Relaxed structures from a DFT study of CCHCHCHCCHCH2CO adsorbed on Rh(211)

They can include metastable forms and reference structures, such as a clean host or a free molecule. Learned potentials proposed many of the starting structures, and made any amorphous part.

A slab (C8H6ORh72), relaxed in rev-vdW-DF2 with the first 36 atoms held:
87
Lattice="10.4379 0 0 -2.0876 10.227 0 0 0 25" pbc="T T F"
Rh 9.394 0.852 6
Rh 7.307 2.557 6
Rh 5.219 4.261 6
Rh 3.131 5.966 6
Rh 1.044 7.67 6
Rh -1.044 9.375 6
Rh 3.479 0 6.778
Rh 1.392 1.704 6.778
Rh -0.696 3.409 6.778
Rh 7.654 5.114 6.778
Rh 5.567 6.818 6.778
Rh 3.479 8.523 6.778
Rh 5.915 0.852 7.556
Rh 3.827 2.557 7.556
Rh 1.74 4.261 7.556
Rh -0.348 5.966 7.556
Rh 8.002 7.67 7.556
Rh 5.915 9.375 7.556
Rh 0 0 8.334
Rh 8.35 1.704 8.334
Rh 6.263 3.409 8.334
Rh 4.175 5.114 8.334
Rh 2.088 6.818 8.334
Rh 0 8.523 8.334
Rh 2.436 0.852 9.112
Rh 0.348 2.557 9.112
Rh 8.698 4.261 9.112
Rh 6.611 5.966 9.112
Rh 4.523 7.67 9.112
Rh 2.436 9.375 9.112
Rh 6.959 0 9.89
Rh 4.871 1.704 9.89
Rh 2.783 3.409 9.89
Rh 0.696 5.114 9.89
Rh -1.392 6.818 9.89
Rh 6.959 8.523 9.89
Rh 9.386 0.851 10.639
Rh 7.288 2.551 10.646
Rh 5.219 4.257 10.632
Rh 3.131 5.948 10.627
Rh 1.027 7.676 10.647
Rh -1.066 9.372 10.655
Rh 1.363 1.677 11.415
Rh 9.723 3.392 11.394
Rh 7.633 5.1 11.406
Rh 5.539 6.804 11.424
Rh 3.469 8.517 11.41
Rh 1.378 10.196 11.435
Rh 5.892 0.802 12.221
Rh 3.837 2.541 12.167
Rh 1.749 4.26 12.17
Rh -0.344 5.963 12.178
Rh 8.005 7.668 12.19
Rh 5.905 9.392 12.171
Rh 2.075 6.776 12.933
Rh 8.337 1.745 12.979
Rh 6.25 3.386 13.033
Rh 4.197 5.081 12.988
Rh -0.069 8.569 13.072
Rh 10.374 0.058 13.154
Rh 0.338 2.635 13.703
Rh 8.696 4.28 13.703
Rh 6.591 5.922 13.717
Rh 2.403 0.917 13.751
Rh 4.514 7.635 13.8
Rh 2.289 9.278 14.052
Rh 4.836 1.676 14.434
Rh 2.792 3.398 14.414
Rh 6.942 8.429 14.418
Rh 6.999 0.052 14.488
Rh 0.743 5.134 14.509
Rh -1.384 6.786 14.462
C 2.773 7.441 14.696
C 0.407 8.905 15.086
C 7.742 10.202 15.18
O 8.714 0.462 15.645
C 2.209 6.501 15.633
C -0.098 10.216 15.559
C -0.005 7.716 15.844
C 0.578 0.154 16.125
H 2.911 5.828 16.14
C 0.879 6.601 16.144
H 2.703 0.443 16.272
H 0.487 1.182 16.52
H -0.716 7.925 16.66
H 0.637 6.023 17.042
H -1.667 9.711 16.997

A slab (C8H6ORh72), relaxed in rev-vdW-DF2 with the first 36 atoms held:
87
Lattice="10.4379 0 0 -2.0876 10.227 0 0 0 25" pbc="T T F"
Rh 9.394 0.852 6
Rh 7.307 2.557 6
Rh 5.219 4.261 6
Rh 3.131 5.966 6
Rh 1.044 7.67 6
Rh -1.044 9.375 6
Rh 3.479 0 6.778
Rh 1.392 1.704 6.778
Rh -0.696 3.409 6.778
Rh 7.654 5.114 6.778
Rh 5.567 6.818 6.778
Rh 3.479 8.523 6.778
Rh 5.915 0.852 7.556
Rh 3.827 2.557 7.556
Rh 1.74 4.261 7.556
Rh -0.348 5.966 7.556
Rh 8.002 7.67 7.556
Rh 5.915 9.375 7.556
Rh 0 0 8.334
Rh 8.35 1.704 8.334
Rh 6.263 3.409 8.334
Rh 4.175 5.114 8.334
Rh 2.088 6.818 8.334
Rh 0 8.523 8.334
Rh 2.436 0.852 9.112
Rh 0.348 2.557 9.112
Rh 8.698 4.261 9.112
Rh 6.611 5.966 9.112
Rh 4.523 7.67 9.112
Rh 2.436 9.375 9.112
Rh 6.959 0 9.89
Rh 4.871 1.704 9.89
Rh 2.783 3.409 9.89
Rh 0.696 5.114 9.89
Rh -1.392 6.818 9.89
Rh 6.959 8.523 9.89
Rh 9.373 0.85 10.647
Rh 7.295 2.554 10.648
Rh 3.133 5.959 10.638
Rh 1.048 7.658 10.627
Rh -1.06 9.38 10.648
Rh 5.21 4.258 10.655
Rh 1.372 1.678 11.438
Rh 9.716 3.39 11.406
Rh 7.634 5.093 11.406
Rh 5.558 6.816 11.399
Rh 3.457 8.514 11.417
Rh 1.375 10.223 11.419
Rh 5.883 0.885 12.209
Rh 3.812 2.536 12.189
Rh 1.742 4.239 12.163
Rh -0.346 5.961 12.167
Rh 8.002 7.67 12.184
Rh 5.917 9.39 12.198
Rh -0.006 8.466 12.937
Rh 8.312 1.726 13.013
Rh 6.252 3.413 13.046
Rh 4.197 5.13 13.016
Rh 2.115 6.774 12.994
Rh 10.371 0.051 13.091
Rh 8.678 4.294 13.709
Rh 6.615 5.977 13.711
Rh 4.52 7.651 13.715
Rh 0.295 2.62 13.78
Rh 2.459 9.312 13.81
Rh 2.321 0.726 14.067
Rh 2.743 3.42 14.411
Rh 0.672 5.109 14.411
Rh 4.833 10.183 14.427
Rh 4.886 1.675 14.491
Rh -1.354 6.826 14.51
Rh 6.951 8.497 14.466
C 0.712 9.076 14.696
C 0.447 0.34 15.058
C 0.172 1.674 15.639
C 0.128 8.159 15.644
C 2.596 1.908 15.793
C 8.356 9.399 15.836
H 9.602 1.801 16.068
C -1.206 8.279 16.149
H 0.817 7.48 16.161
O 3.77 1.88 16.315
C 1.31 2.023 16.598
H 7.663 9.656 16.656
H 1.221 3.038 17.024
H -1.457 7.707 17.048
H 1.342 1.308 17.448

A slab (C8H6ORh72), relaxed in rev-vdW-DF2 with the first 36 atoms held:
87
Lattice="10.4379 0 0 -2.0876 10.227 0 0 0 25" pbc="T T F"
Rh 9.394 0.852 6
Rh 7.307 2.557 6
Rh 5.219 4.261 6
Rh 3.131 5.966 6
Rh 1.044 7.67 6
Rh -1.044 9.375 6
Rh 3.479 0 6.778
Rh 1.392 1.704 6.778
Rh -0.696 3.409 6.778
Rh 7.654 5.114 6.778
Rh 5.567 6.818 6.778
Rh 3.479 8.523 6.778
Rh 5.915 0.852 7.556
Rh 3.827 2.557 7.556
Rh 1.74 4.261 7.556
Rh -0.348 5.966 7.556
Rh 8.002 7.67 7.556
Rh 5.915 9.375 7.556
Rh 0 0 8.334
Rh 8.35 1.704 8.334
Rh 6.263 3.409 8.334
Rh 4.175 5.114 8.334
Rh 2.088 6.818 8.334
Rh 0 8.523 8.334
Rh 2.436 0.852 9.112
Rh 0.348 2.557 9.112
Rh 8.698 4.261 9.112
Rh 6.611 5.966 9.112
Rh 4.523 7.67 9.112
Rh 2.436 9.375 9.112
Rh 6.959 0 9.89
Rh 4.871 1.704 9.89
Rh 2.783 3.409 9.89
Rh 0.696 5.114 9.89
Rh -1.392 6.818 9.89
Rh 6.959 8.523 9.89
Rh 7.308 2.548 10.641
Rh 5.218 4.242 10.629
Rh 3.113 5.965 10.647
Rh -1.055 9.378 10.64
Rh 9.386 0.848 10.655
Rh 1.026 7.668 10.652
Rh 1.375 1.689 11.401
Rh 9.724 3.396 11.414
Rh 7.629 5.103 11.422
Rh 5.548 6.809 11.411
Rh 3.466 8.494 11.424
Rh 1.366 10.217 11.394
Rh 5.929 0.834 12.178
Rh 3.854 2.53 12.222
Rh 1.745 4.259 12.19
Rh -0.342 5.972 12.198
Rh 7.985 7.69 12.173
Rh 5.894 9.335 12.174
Rh 4.172 5.065 12.937
Rh 8.35 1.694 13.029
Rh 6.299 3.371 12.981
Rh -0.044 8.548 13.008
Rh 10.417 0.006 13.053
Rh 2.028 6.864 13.084
Rh 2.396 0.886 13.7
Rh 0.344 2.571 13.711
Rh 8.692 4.262 13.726
Rh 2.382 9.415 13.697
Rh 6.625 5.928 13.812
Rh 4.406 7.567 14.034
Rh 8.991 6.796 14.421
Rh 6.921 8.52 14.432
Rh 4.834 1.718 14.488
Rh 2.812 3.44 14.509
Rh 0.696 5.11 14.473
Rh 4.852 10.192 14.507
C 4.875 5.731 14.697
C 2.599 7.255 15.091
C 4.29 4.801 15.633
C 2.109 8.567 15.56
C 2.112 6.076 15.826
H 1.029 8.563 15.793
C 5.688 0.33 16.018
H 4.972 4.112 16.143
C 2.958 4.934 16.135
O 5.588 1.474 16.542
H 1.389 6.32 16.623
C 2.906 9.337 16.625
H 2.696 4.361 17.03
H 3.681 8.694 17.076
H 2.236 9.697 17.425

A slab (C8H6ORh72), relaxed in rev-vdW-DF2 with the first 36 atoms held:
87
Lattice="10.4379 0 0 -2.0876 10.227 0 0 0 25" pbc="T T F"
Rh 9.394 0.852 6
Rh 7.307 2.557 6
Rh 5.219 4.261 6
Rh 3.131 5.966 6
Rh 1.044 7.67 6
Rh -1.044 9.375 6
Rh 3.479 0 6.778
Rh 1.392 1.704 6.778
Rh -0.696 3.409 6.778
Rh 7.654 5.114 6.778
Rh 5.567 6.818 6.778
Rh 3.479 8.523 6.778
Rh 5.915 0.852 7.556
Rh 3.827 2.557 7.556
Rh 1.74 4.261 7.556
Rh -0.348 5.966 7.556
Rh 8.002 7.67 7.556
Rh 5.915 9.375 7.556
Rh 0 0 8.334
Rh 8.35 1.704 8.334
Rh 6.263 3.409 8.334
Rh 4.175 5.114 8.334
Rh 2.088 6.818 8.334
Rh 0 8.523 8.334
Rh 2.436 0.852 9.112
Rh 0.348 2.557 9.112
Rh 8.698 4.261 9.112
Rh 6.611 5.966 9.112
Rh 4.523 7.67 9.112
Rh 2.436 9.375 9.112
Rh 6.959 0 9.89
Rh 4.871 1.704 9.89
Rh 2.783 3.409 9.89
Rh 0.696 5.114 9.89
Rh -1.392 6.818 9.89
Rh 6.959 8.523 9.89
Rh 9.395 0.846 10.645
Rh 7.304 2.541 10.645
Rh 5.222 4.247 10.637
Rh 3.112 5.962 10.649
Rh 1.025 7.658 10.66
Rh -1.042 9.368 10.663
Rh 1.377 1.687 11.394
Rh 9.723 3.389 11.412
Rh 7.637 5.108 11.403
Rh 5.557 6.815 11.395
Rh 3.452 8.481 11.425
Rh 1.371 10.201 11.433
Rh 5.921 0.854 12.166
Rh 3.821 2.559 12.195
Rh 1.732 4.251 12.186
Rh -0.362 5.966 12.178
Rh 7.994 7.681 12.177
Rh 5.919 9.373 12.171
Rh 4.135 5.086 12.931
Rh 8.359 1.695 13.031
Rh 6.276 3.375 13.003
Rh -2.067 10.222 13.033
Rh 2.066 6.869 13.134
Rh -0.018 8.512 13.184
Rh 0.365 2.515 13.691
Rh 8.648 4.224 13.704
Rh 2.438 0.878 13.808
Rh 6.586 5.916 13.783
Rh 4.507 7.704 13.82
Rh 2.463 9.454 13.794
Rh 4.936 1.775 14.444
Rh 6.957 8.534 14.424
Rh 4.914 10.206 14.423
Rh 2.786 3.491 14.536
Rh 0.58 5.009 14.479
Rh 8.903 6.727 14.464
C 4.756 5.915 14.637
C 1.408 6.9 15.031
C 0.327 7.902 15.205
C 1.389 10.177 15.418
C 4.172 5.033 15.611
H -0.561 7.393 15.821
O 4.102 0.828 16.128
H 4.894 4.391 16.132
C 1.745 5.959 16.053
C 0.584 9.105 16.122
C 2.853 5.026 16.177
H -0.38 9.546 16.433
H 1.121 6.003 16.958
H 1.126 8.796 17.038
H 2.775 4.41 17.08

A slab (C8H6ORh72), relaxed in rev-vdW-DF2 with the first 36 atoms held:
87
Lattice="10.4379 0 0 -2.0876 10.227 0 0 0 25" pbc="T T F"
Rh 9.394 0.852 6
Rh 7.307 2.557 6
Rh 5.219 4.261 6
Rh 3.131 5.966 6
Rh 1.044 7.67 6
Rh -1.044 9.375 6
Rh 3.479 0 6.778
Rh 1.392 1.704 6.778
Rh -0.696 3.409 6.778
Rh 7.654 5.114 6.778
Rh 5.567 6.818 6.778
Rh 3.479 8.523 6.778
Rh 5.915 0.852 7.556
Rh 3.827 2.557 7.556
Rh 1.74 4.261 7.556
Rh -0.348 5.966 7.556
Rh 8.002 7.67 7.556
Rh 5.915 9.375 7.556
Rh 0 0 8.334
Rh 8.35 1.704 8.334
Rh 6.263 3.409 8.334
Rh 4.175 5.114 8.334
Rh 2.088 6.818 8.334
Rh 0 8.523 8.334
Rh 2.436 0.852 9.112
Rh 0.348 2.557 9.112
Rh 8.698 4.261 9.112
Rh 6.611 5.966 9.112
Rh 4.523 7.67 9.112
Rh 2.436 9.375 9.112
Rh 6.959 0 9.89
Rh 4.871 1.704 9.89
Rh 2.783 3.409 9.89
Rh 0.696 5.114 9.89
Rh -1.392 6.818 9.89
Rh 6.959 8.523 9.89
Rh 7.307 2.545 10.637
Rh 5.221 4.244 10.629
Rh 3.113 5.962 10.648
Rh 9.392 0.843 10.652
Rh 1.024 7.66 10.667
Rh -1.047 9.359 10.667
Rh 1.377 1.683 11.391
Rh 9.718 3.393 11.413
Rh 7.628 5.103 11.413
Rh 5.558 6.821 11.393
Rh 3.454 8.483 11.421
Rh 1.36 10.193 11.412
Rh 5.929 0.857 12.161
Rh 3.827 2.555 12.183
Rh 1.724 4.256 12.183
Rh -0.365 5.978 12.187
Rh 7.998 7.689 12.185
Rh 5.905 9.383 12.198
Rh 4.144 5.079 12.93
Rh 8.349 1.681 13.042
Rh 6.288 3.375 12.988
Rh -2.071 10.216 13.042
Rh 2.065 6.845 13.135
Rh 0.027 8.546 13.286
Rh 2.405 0.926 13.703
Rh 0.337 2.52 13.689
Rh 8.652 4.225 13.709
Rh 2.487 9.447 13.747
Rh 6.602 5.911 13.79
Rh 4.524 7.665 13.8
Rh 4.853 1.756 14.402
Rh 6.969 8.525 14.433
Rh 2.8 3.457 14.525
Rh 0.569 4.997 14.49
Rh 8.911 6.739 14.478
Rh 4.863 10.193 14.492
C 4.777 5.886 14.64
C 1.446 6.818 15.043
C 0.534 7.963 15.276
C 4.206 4.98 15.603
C 2.462 9.488 15.678
H -0.45 7.645 15.802
H 4.942 4.337 16.104
C 1.786 5.881 16.066
C 2.894 4.95 16.183
C 1.147 8.991 16.254
O 3.468 9.803 16.339
H 0.479 9.861 16.379
H 1.18 5.949 16.983
H 2.83 4.331 17.085
H 1.318 8.538 17.25
